Relaxed structures: Pnma Co2Si(101) on R-3m RbLaS2(10-14)

5 cells of Co2Si(101) on 4 of RbLaS2(10-14), with [10-1] along [1-210]; the film is strained by +1.4% and −0.7% in the plane and −0.1% along its normal. The learned potential PET-MAD placed the film on the substrate, for up to three pairs of terminations. DFT then relaxed up to 6 Å on each side of the interface, with the rest of the substrate held and the rest of the film rigid, and the same atoms of each slab alone.

The interface (120 Co, 24 La, 24 Rb, 48 S and 60 Si atoms), relaxed in r2SCAN+rVV10:
276
Lattice="8.5906 0 0 0 18.1614 0 0 0 43.2" pbc="T T F"
S 0.002 1.538 7.062
S 4.297 1.538 7.062
Rb 2.152 7.984 7.079
Rb 6.447 7.984 7.079
S 0.002 10.619 7.062
S 4.297 10.619 7.062
Rb 2.152 17.065 7.079
Rb 6.447 17.065 7.079
La 2.146 3.347 7.361
La 6.442 3.347 7.361
S 0.001 5.352 7.409
S 4.296 5.352 7.409
La 2.146 12.428 7.361
La 6.442 12.428 7.361
S 0.001 14.433 7.409
S 4.296 14.433 7.409
S 2.147 3.536 10.15
S 6.442 3.536 10.15
S 2.147 12.617 10.15
S 6.442 12.617 10.15
Rb 0.001 0.945 10.311
Rb 4.296 0.945 10.311
La 4.293 5.535 10.278
La 8.589 5.535 10.278
Rb 0.001 10.025 10.311
Rb 4.296 10.025 10.311
La 4.293 14.615 10.278
La 8.589 14.615 10.278
S 2.145 7.466 10.482
S 6.44 7.466 10.482
S 2.145 16.547 10.482
S 6.44 16.547 10.482
S 0 5.57 13.201
S 4.295 5.57 13.201
S 0 14.65 13.201
S 4.295 14.65 13.201
Rb 2.148 2.986 13.405
Rb 6.443 2.986 13.405
La 2.148 7.526 13.405
La 6.443 7.526 13.405
Rb 2.148 12.066 13.405
Rb 6.443 12.066 13.405
La 2.148 16.607 13.405
La 6.443 16.607 13.405
S 0 0.402 13.61
S 4.295 0.402 13.61
S 0 9.482 13.61
S 4.295 9.482 13.61
S 2.148 7.601 16.317
S 6.443 7.601 16.317
S 2.148 16.682 16.317
S 6.443 16.682 16.317
La 0 0.477 16.521
La 4.295 0.477 16.521
Rb 0 5.017 16.521
Rb 4.295 5.017 16.521
La 0 9.558 16.521
La 4.295 9.558 16.521
Rb 0 14.098 16.521
Rb 4.295 14.098 16.521
S 2.148 2.433 16.726
S 6.443 2.433 16.726
S 2.148 11.514 16.726
S 6.443 11.514 16.726
S 4.281 0.545 19.418
S 8.543 0.557 19.364
S 4.376 9.646 19.41
S 0.027 9.665 19.387
La 6.495 11.591 19.509
La 2.109 2.557 19.59
Rb 6.378 6.956 19.625
Rb 2.191 16.142 19.64
Rb 6.438 16.15 19.641
La 6.368 2.541 19.693
Rb 2.158 7.013 19.706
La 2.233 11.567 19.68
S 8.536 4.483 19.78
S 0.024 13.509 19.789
S 4.237 4.454 19.937
S 4.409 13.505 19.853
S 1.979 2.491 22.381
Rb 8.373 8.919 22.417
Rb 8.408 18.081 22.427
Rb 4.406 8.964 22.596
S 2.419 11.539 22.616
Rb 4.169 0.088 22.725
S 6.321 2.495 22.683
La 8.412 4.498 22.747
La 0.268 13.543 22.671
S 6.28 6.375 22.846
La 4.394 13.552 22.813
S 2.414 15.472 22.874
La 4.17 4.447 23.087
S 2.126 6.787 23.069
S 6.689 11.587 23.526
S 6.705 15.338 23.587
Si 1.486 2.466 24.714
Co 6.396 2.52 24.994
Si 1.178 6.117 25.105
Co 6.431 6.144 25.064
Co 8.308 11.599 25.116
Co 6.425 13.415 25.053
Co 0.035 4.181 25.227
Si 1.087 9.822 25.217
Co 6.384 9.954 25.175
Co 2.476 11.662 25.174
Co 2.453 15.156 25.225
Co 8.305 15.238 25.183
Co 6.375 16.886 25.188
Si 1.117 17.025 25.247
Co 8.546 0.811 25.282
Co 8.369 7.946 25.319
Co 2.427 8.006 25.34
Si 1.045 13.398 25.386
Co 2.477 0.643 25.567
Co 2.525 4.3 25.554
Si 4.149 2.474 25.717
Si 4.174 9.74 25.746
Si 4.227 6.114 25.811
Si 4.204 13.395 25.805
Si 4.174 17.047 25.802
Si 6.499 0.684 26.368
Si 6.551 4.306 26.38
Si 6.383 7.979 26.404
Si 6.49 11.621 26.594
Si 6.46 15.195 26.605
Co 8.174 2.497 26.901
Co 8.196 6.075 26.852
Co 8.162 9.809 26.92
Co 8.159 17.032 26.918
Co 8.122 13.396 26.969
Co 4.13 11.555 27.14
Co 4.159 0.707 27.212
Co 2.334 2.483 27.237
Co 4.178 4.286 27.202
Co 2.319 6.15 27.193
Co 4.118 7.94 27.168
Co 2.313 9.777 27.168
Co 2.336 13.394 27.217
Co 4.127 15.224 27.168
Co 2.326 16.96 27.241
Si 0.941 7.948 27.324
Si 0.941 11.588 27.307
Si 0.933 15.202 27.331
Si 0.952 0.672 27.371
Si 0.955 4.298 27.41
Co 5.836 2.495 27.617
Co 5.83 6.12 27.634
Co 5.798 9.748 27.694
Co 5.77 13.396 27.701
Co 5.804 17.073 27.696
Co 7.518 0.68 28.526
Co 7.519 4.318 28.527
Co 7.517 7.941 28.487
Co 7.554 11.579 28.601
Co 7.55 15.214 28.593
Si 3.87 2.497 28.904
Si 3.859 6.129 28.886
Si 3.835 9.756 28.906
Si 3.845 13.387 28.945
Si 3.854 17.025 28.93
Co 2.471 11.573 29.028
Co 2.493 0.674 29.067
Co 0.626 2.494 29.069
Co 2.511 4.313 29.069
Co 0.63 6.131 29.057
Co 2.473 7.944 29.051
Co 0.634 9.748 29.072
Co 0.642 13.394 29.091
Co 2.475 15.197 29.054
Co 0.635 17.037 29.077
Co 5.172 0.689 29.399
Co 5.178 4.315 29.39
Co 5.159 7.938 29.381
Co 5.149 11.566 29.382
Co 5.157 15.216 29.385
Si 6.882 2.498 29.699
Si 6.892 6.138 29.703
Si 6.898 9.742 29.715
Si 6.889 13.395 29.733
Si 6.895 17.038 29.725
Si 0.631 0.68 30.456
Si 0.631 4.312 30.456
Si 0.631 7.945 30.456
Si 0.631 11.577 30.456
Si 0.631 15.209 30.456
Co 2.375 2.49 30.793
Co 2.375 6.122 30.793
Co 2.375 9.755 30.793
Co 2.375 13.387 30.793
Co 2.375 17.019 30.793
Co 6.903 0.682 31.109
Co 5.053 2.497 31.128
Co 6.903 4.314 31.109
Co 5.053 6.129 31.128
Co 6.903 7.946 31.109
Co 5.053 9.762 31.128
Co 6.903 11.579 31.109
Co 5.053 13.394 31.128
Co 6.903 15.211 31.109
Co 5.053 17.026 31.128
Si 3.693 0.678 31.266
Si 3.693 4.31 31.266
Si 3.693 7.943 31.266
Si 3.693 11.575 31.266
Si 3.693 15.207 31.266
Co 0.016 2.496 31.647
Co 0.016 6.128 31.647
Co 0.016 9.761 31.647
Co 0.016 13.393 31.647
Co 0.016 17.025 31.647
Co 1.697 0.68 32.473
Co 1.697 4.312 32.473
Co 1.697 7.945 32.473
Co 1.697 11.577 32.473
Co 1.697 15.209 32.473
Si 6.61 2.497 32.846
Si 6.61 6.129 32.846
Si 6.61 9.762 32.846
Si 6.61 13.394 32.846
Si 6.61 17.026 32.846
Co 5.263 0.68 32.975
Co 3.423 2.495 32.957
Co 5.263 4.313 32.975
Co 3.423 6.128 32.957
Co 5.263 7.945 32.975
Co 3.423 9.76 32.957
Co 5.263 11.577 32.975
Co 3.423 13.392 32.957
Co 5.263 15.21 32.975
Co 3.423 17.024 32.957
Co 7.93 0.681 33.328
Co 7.93 4.313 33.328
Co 7.93 7.945 33.328
Co 7.93 11.578 33.328
Co 7.93 15.21 33.328
Si 1.071 2.497 33.7
Si 1.071 6.129 33.7
Si 1.071 9.761 33.7
Si 1.071 13.393 33.7
Si 1.071 17.026 33.7
Si 3.322 0.68 34.269
Si 3.322 4.312 34.269
Si 3.322 7.944 34.269
Si 3.322 11.577 34.269
Si 3.322 15.209 34.269
Co 5.095 2.498 34.749
Co 5.095 6.13 34.749
Co 5.095 9.762 34.749
Co 5.095 13.394 34.749
Co 5.095 17.027 34.749
Co 1.081 0.68 35.029
Co 7.756 2.497 34.997
Co 1.081 4.313 35.029
Co 7.756 6.129 34.997
Co 1.081 7.945 35.029
Co 7.756 9.762 34.997
Co 1.081 11.577 35.029
Co 7.756 13.394 34.997
Co 1.081 15.21 35.029
Co 7.756 17.026 34.997
Si 6.408 0.681 35.169
Si 6.408 4.314 35.169
Si 6.408 7.946 35.169
Si 6.408 11.578 35.169
Si 6.408 15.211 35.169
Co 2.74 2.497 35.428
Co 2.74 6.129 35.428
Co 2.74 9.761 35.428
Co 2.74 13.394 35.428
Co 2.74 17.026 35.428
Co 4.349 0.683 36.18
Co 4.349 4.315 36.18
Co 4.349 7.947 36.18
Co 4.349 11.58 36.18
Co 4.349 15.212 36.18

The strained slab of Pnma Co2Si(101) alone (120 Co and 60 Si atoms), relaxed in r2SCAN+rVV10:
180
Lattice="8.5906 0 0 0 18.1614 0 0 0 25.6" pbc="T T F"
Si 1.115 2.494 7.215
Si 1.116 6.126 7.215
Si 1.112 9.757 7.214
Si 1.119 13.388 7.214
Si 1.113 17.021 7.214
Co 6.481 2.492 7.349
Co 6.483 17.024 7.348
Co 8.4 0.677 7.357
Co 8.399 4.312 7.358
Co 6.491 6.124 7.351
Co 8.396 7.941 7.359
Co 6.491 9.757 7.35
Co 8.396 11.575 7.359
Co 6.483 13.391 7.354
Co 8.399 15.201 7.358
Co 2.477 0.677 7.597
Co 2.478 4.309 7.597
Co 2.476 7.942 7.597
Co 2.476 11.57 7.597
Co 2.477 15.208 7.597
Si 4.218 2.493 7.901
Si 4.222 6.125 7.902
Si 4.223 9.757 7.902
Si 4.217 13.39 7.898
Si 4.219 17.023 7.902
Si 6.488 0.677 8.649
Si 6.487 4.307 8.65
Si 6.487 15.209 8.65
Si 6.486 7.941 8.651
Si 6.486 11.574 8.651
Co 8.216 2.494 9.036
Co 8.217 6.126 9.037
Co 8.217 9.758 9.037
Co 8.22 13.389 9.038
Co 8.216 17.021 9.036
Co 4.168 0.677 9.332
Co 2.351 2.493 9.343
Co 4.168 4.309 9.332
Co 2.352 6.125 9.342
Co 4.168 7.941 9.331
Co 2.352 9.756 9.343
Co 4.168 11.574 9.33
Co 2.351 13.39 9.342
Co 4.168 15.206 9.331
Co 2.351 17.023 9.343
Si 0.971 0.677 9.463
Si 0.972 4.309 9.463
Si 0.972 7.941 9.463
Si 0.973 11.573 9.463
Si 0.973 15.206 9.463
Co 5.829 6.124 9.848
Co 5.829 9.758 9.848
Co 5.831 13.391 9.847
Co 5.828 2.492 9.851
Co 5.829 17.023 9.85
Co 7.568 0.677 10.689
Co 7.568 4.309 10.69
Co 7.568 7.942 10.69
Co 7.569 11.575 10.69
Co 7.568 15.207 10.69
Si 3.868 2.493 11.054
Si 3.869 6.125 11.054
Si 3.869 9.757 11.053
Si 3.869 13.389 11.052
Si 3.868 17.021 11.054
Co 2.501 0.675 11.192
Co 0.665 2.493 11.21
Co 2.502 4.308 11.192
Co 0.666 6.126 11.211
Co 2.502 7.939 11.193
Co 0.666 9.758 11.211
Co 2.503 11.572 11.193
Co 0.666 13.39 11.211
Co 2.502 15.204 11.193
Co 0.666 17.023 11.21
Co 5.185 0.677 11.542
Co 5.186 4.31 11.542
Co 5.186 7.942 11.541
Co 5.186 11.575 11.541
Co 5.186 15.206 11.542
Si 6.927 2.494 11.865
Si 6.926 6.126 11.864
Si 6.926 9.759 11.864
Si 6.926 13.391 11.864
Si 6.927 17.023 11.865
Si 0.659 0.678 12.6
Si 0.659 4.31 12.6
Si 0.659 7.942 12.6
Si 0.659 11.575 12.6
Si 0.659 15.207 12.6
Co 2.402 2.488 12.937
Co 2.402 6.12 12.937
Co 2.402 9.752 12.937
Co 2.402 13.384 12.937
Co 2.402 17.017 12.937
Co 6.931 0.679 13.253
Co 5.08 2.495 13.271
Co 6.931 4.311 13.253
Co 5.08 6.127 13.271
Co 6.931 7.944 13.253
Co 5.08 9.759 13.271
Co 6.931 11.576 13.253
Co 5.08 13.391 13.271
Co 6.931 15.208 13.253
Co 5.08 17.024 13.271
Si 3.721 0.675 13.41
Si 3.721 4.308 13.41
Si 3.721 7.94 13.41
Si 3.721 11.572 13.41
Si 3.721 15.204 13.41
Co 0.043 2.494 13.79
Co 0.043 6.126 13.79
Co 0.043 9.758 13.79
Co 0.043 13.39 13.79
Co 0.043 17.023 13.79
Co 1.724 0.677 14.617
Co 1.724 4.31 14.617
Co 1.724 7.942 14.617
Co 1.724 11.574 14.617
Co 1.724 15.207 14.617
Si 6.637 2.494 14.99
Si 6.637 6.127 14.99
Si 6.637 9.759 14.99
Si 6.637 13.391 14.99
Si 6.637 17.024 14.99
Co 5.29 0.678 15.118
Co 3.45 2.493 15.101
Co 5.29 4.31 15.118
Co 3.45 6.125 15.101
Co 5.29 7.942 15.118
Co 3.45 9.757 15.101
Co 5.29 11.575 15.118
Co 3.45 13.389 15.101
Co 5.29 15.207 15.118
Co 3.45 17.022 15.101
Co 7.957 0.678 15.472
Co 7.957 4.311 15.472
Co 7.957 7.943 15.472
Co 7.957 11.575 15.472
Co 7.957 15.207 15.472
Si 1.098 2.494 15.843
Si 1.098 6.126 15.843
Si 1.098 9.759 15.843
Si 1.098 13.391 15.843
Si 1.098 17.023 15.843
Si 3.349 0.677 16.412
Si 3.349 4.31 16.412
Si 3.349 7.942 16.412
Si 3.349 11.574 16.412
Si 3.349 15.206 16.412
Co 5.122 2.495 16.893
Co 5.122 6.127 16.893
Co 5.122 9.759 16.893
Co 5.122 13.392 16.893
Co 5.122 17.024 16.893
Co 7.783 2.494 17.141
Co 7.783 6.127 17.141
Co 7.783 9.759 17.141
Co 7.783 13.391 17.141
Co 7.783 17.024 17.141
Co 1.108 0.678 17.172
Co 1.108 4.31 17.172
Co 1.108 7.942 17.172
Co 1.108 11.575 17.172
Co 1.108 15.207 17.172
Si 6.435 0.679 17.312
Si 6.435 4.311 17.312
Si 6.435 7.943 17.312
Si 6.435 11.576 17.312
Si 6.435 15.208 17.312
Co 2.767 2.494 17.571
Co 2.767 6.127 17.571
Co 2.767 9.759 17.571
Co 2.767 13.391 17.571
Co 2.767 17.023 17.571
Co 4.377 0.68 18.324
Co 4.377 4.312 18.324
Co 4.377 7.945 18.324
Co 4.377 11.577 18.324
Co 4.377 15.209 18.324
